Relaxed surfaces of LiBiSe2 (P41212)

Miller indices refer to the conventional cell with roughly a = 5.8 Å, c = 11.5 Å. A slab's termination, or an adsorbate's site, needn't be the most stable one. Unless it was free, the lattice is the bulk crystal's, which may come from another functional.

A (100) slab (8 Bi, 8 Li and 16 Se atoms), relaxed in r2SCAN:
32
Lattice="5.8166 0 0 0 11.6704 0 0 0 23.3985" pbc="T T F"
Se 4.352 2.962 7.224
Se 1.444 11.627 7.225
Bi 1.445 2.931 7.371
Se 1.442 5.903 7.411
Se 4.352 8.686 7.408
Bi 4.349 11.656 7.372
Li 4.351 5.82 7.689
Li 1.435 8.773 7.687
Se 4.349 0.056 10.044
Se 1.443 2.861 10.044
Li 1.447 0.011 10.07
Li 4.351 2.904 10.074
Bi 1.437 5.827 10.096
Bi 4.346 8.759 10.093
Se 4.352 5.807 10.355
Se 1.443 8.78 10.354
Se 4.374 2.945 13.045
Se 1.464 11.642 13.044
Bi 1.47 2.924 13.305
Li 4.37 5.846 13.328
Li 1.466 8.739 13.324
Bi 4.38 11.662 13.302
Se 1.467 5.891 13.355
Se 4.373 8.696 13.355
Li 4.381 2.938 15.711
Li 1.466 11.655 15.71
Se 4.375 0.068 15.988
Se 1.465 2.851 15.99
Bi 1.467 5.821 16.027
Bi 4.372 8.766 16.027
Se 4.372 5.792 16.173
Se 1.464 8.797 16.174

A (101) slab (8 Bi, 8 Li and 16 Se atoms), relaxed in r2SCAN:
32
Lattice="5.8166 0 0 0 13.0396 0 0 0 23.6161" pbc="T T F"
Se 4.324 5.822 7.281
Se 1.486 12.344 7.279
Li 1.57 6.005 7.78
Li 4.258 12.525 7.776
Se 4.369 1.97 8.453
Se 1.446 8.49 8.45
Bi 1.453 1.835 8.575
Bi 4.363 8.355 8.575
Bi 4.364 4.627 9.701
Bi 1.451 11.147 9.699
Se 1.448 4.605 9.936
Se 4.366 11.124 9.933
Se 1.459 0.777 11.029
Se 4.359 7.298 11.03
Li 4.369 0.654 11.128
Li 1.446 7.172 11.132
Li 1.461 3.321 12.488
Li 4.354 9.843 12.484
Se 4.367 3.198 12.587
Se 1.451 9.717 12.586
Se 1.458 5.891 13.683
Se 4.357 12.41 13.68
Bi 4.36 5.868 13.917
Bi 1.456 12.388 13.915
Bi 4.361 2.14 15.041
Bi 1.454 8.659 15.041
Se 1.46 2.005 15.163
Se 4.355 8.525 15.166
Li 1.35 4.49 15.84
Li 4.478 11.009 15.836
Se 4.394 4.671 16.337
Se 1.416 11.192 16.335

A (210) slab (16 Bi, 16 Li and 32 Se atoms), relaxed in r2SCAN:
64
Lattice="11.6704 0 0 0 13.0063 0 0 0 23.851" pbc="T T F"
Se 5.952 5.772 7.404
Se 2.799 12.277 7.405
Bi 2.793 5.856 7.451
Se 11.6 5.917 7.456
Bi 5.964 12.359 7.453
Se 8.822 12.418 7.457
Li 8.531 5.65 7.914
Li 0.224 12.151 7.918
Bi 11.597 3.502 8.659
Bi 8.826 10.002 8.662
Se 8.723 3.262 8.804
Se 2.946 3.553 8.77
Se 0.03 9.766 8.804
Se 5.805 10.056 8.772
Li 5.708 3.59 8.908
Li 3.046 10.091 8.906
Se 5.843 0.933 9.596
Se 2.909 7.433 9.596
Bi 2.903 0.531 9.737
Bi 5.85 7.033 9.738
Li 8.772 0.661 9.912
Li 11.656 7.163 9.912
Se 11.63 0.595 10.072
Se 8.791 7.097 10.07
Se 0.029 4.466 11.161
Bi 8.747 4.574 11.187
Se 8.722 10.966 11.163
Bi 0.007 11.078 11.187
Se 5.78 4.741 11.314
Se 2.972 11.244 11.312
Li 2.906 4.449 11.385
Li 5.852 10.946 11.387
Se 8.807 1.762 12.539
Li 0.017 2.06 12.464
Se 11.615 8.265 12.537
Li 8.741 8.557 12.465
Bi 5.842 1.928 12.664
Se 2.887 2.041 12.688
Bi 2.912 8.432 12.664
Se 5.864 8.541 12.69
Se 2.956 5.909 13.781
Se 5.795 12.411 13.779
Li 5.821 5.843 13.939
Li 2.937 12.345 13.939
Bi 0.015 5.974 14.113
Bi 8.738 12.475 14.114
Se 8.744 5.574 14.255
Se 0.008 12.074 14.255
Li 8.881 2.915 14.945
Li 11.544 9.416 14.943
Se 5.866 3.24 15.047
Se 2.888 9.744 15.047
Se 11.64 2.95 15.079
Se 8.781 9.453 15.081
Bi 2.991 3.004 15.189
Bi 5.762 9.504 15.192
Li 6.06 0.856 15.933
Li 2.696 7.356 15.937
Bi 0.129 0.648 16.398
Se 2.987 0.588 16.394
Se 8.634 0.73 16.446
Se 5.764 7.089 16.395
Bi 8.628 7.15 16.4
Se 0.116 7.234 16.447

A (201) slab (16 Bi, 16 Li and 32 Se atoms), relaxed in r2SCAN:
64
Lattice="5.8166 0 0 0 24.0546 0 0 0 25.1189" pbc="T T F"
Se 1.524 8.388 7.235
Se 4.408 20.158 7.207
Bi 4.183 8.425 7.396
Li 1.329 20.463 7.674
Se 1.467 23.042 7.755
Bi 4.368 22.963 7.903
Se 4.428 11.046 8.194
Li 1.408 10.718 8.359
Se 4.363 1.907 8.544
Bi 1.464 1.854 8.661
Se 1.474 13.666 8.838
Li 4.323 13.828 9.164
Se 4.373 16.545 9.34
Se 1.464 4.66 9.406
Bi 1.458 16.492 9.505
Li 4.339 4.429 9.659
Li 1.416 7.421 9.696
Bi 4.364 19.476 9.804
Se 4.404 7.425 9.897
Se 1.46 19.468 10.076
Se 4.364 22.382 10.518
Li 1.477 22.374 10.575
Bi 4.401 10.229 10.809
Se 1.488 10.197 11.005
Se 1.448 1.079 11.226
Li 4.38 1.088 11.224
Bi 1.476 13.071 11.473
Se 4.383 13.055 11.696
Bi 1.443 3.98 12.015
Se 1.469 15.999 12.126
Li 4.375 15.989 12.179
Se 4.36 3.867 12.251
Se 1.452 6.772 12.867
Li 1.466 18.705 12.94
Se 4.377 18.694 12.993
Bi 4.351 6.658 13.104
Se 1.474 21.638 13.423
Bi 4.384 21.623 13.646
Li 1.472 9.551 13.895
Se 4.356 9.559 13.893
Se 4.396 0.442 14.114
Bi 1.493 0.41 14.31
Li 4.385 12.32 14.544
Se 1.455 12.311 14.601
Se 4.368 15.225 15.043
Se 1.496 3.214 15.222
Bi 1.455 15.218 15.315
Li 4.325 3.218 15.423
Li 1.43 6.21 15.46
Bi 4.366 18.202 15.614
Se 4.372 5.978 15.713
Se 1.464 18.149 15.779
Li 1.414 20.866 15.955
Se 4.382 21.028 16.281
Bi 4.373 8.785 16.458
Se 1.455 8.732 16.575
Li 4.316 23.976 16.76
Se 1.52 23.647 16.924
Bi 1.46 11.73 17.216
Se 4.376 11.651 17.364
Li 4.237 14.23 17.445
Bi 1.275 2.213 17.723
Se 4.433 2.25 17.884
Se 1.5 14.535 17.912
